Orthorhombic In4Au8BiSb3 from first principles

This crystal was built from InAu2Bi (Pmmn; itself a constructed crystal) by rearranging the In and Bi atoms into a pattern of space group Pmma, then replacing 75% of the Bi by Sb in an ordered pattern.

Method
We optimised the atoms and lattice with plane-wave r2SCAN in VASP, keeping the symmetry. For comparison we relaxed it with PBEsol (VASP), the machine-learned potential PET-OMat-S and BEEF-vdW (VASP).

Computing times, on virtual CPUs of a shared Intel Xeon server
Method | k-points | One run
r2SCAN (VASP) | 5×5×5 | 3.6 min on 8 CPUs
PBEsol (VASP) | 5×5×5 | 2.8 min on 4 CPUs
BEEF-vdW (VASP) | 5×5×5 | 2.6 min on 12 CPUs
PET-OMat-S | n/a | under 1 s on 1 CPU
One run is the wall time to compute the 16-atom cell from scratch, at fixed geometry with those k-points, plus any analysis of its bands, orbitals and charges, which differs between methods.

BEEF-vdW is a GGA with nonlocal correlation for dispersion forces, fitted with surface chemistry in mind. The density of states is a broadened average over interpolated bands, and can be 20% or more from the value at the Fermi level itself.

Structure
The crystal is orthorhombic, Fmm2 (No. 42), with a = 8.650 Å, b = 11.257 Å, c = 15.310 Å. Its sites are In 8b (1/4, 1/4, 0.4609), 8d (0.251, 0, 0.2922); Sb 4a (0, 0, 0.0411), 8c (0, 0.2587, 0.2109); Bi 4a (0, 0, 0.5385); Au 16e (0.242, 0.1256, 0.1281), 8c (0, 0.1269, 0.3706), 8c (0, 0.3755, 0.3770).

Properties
Property | r2SCAN | PBEsol | PET-OMat-S | BEEF-vdW
Formation energy (eV/atom) | −0.147 | −0.144 | −0.147 | −0.094
Volume per atom (Å³) | 23.29 | 22.74 | 24.18 | 25.14
Bulk modulus (GPa) | n/a | n/a | 67 | n/a
Density of states within 0.4 eV of E_F (states/eV per atom) | 0.37 | 0.38 | n/a | 0.42

It has no band gap in r2SCAN.

Stability
At 0 K, PET-OMat-S finds no imaginary vibration at the zone centre.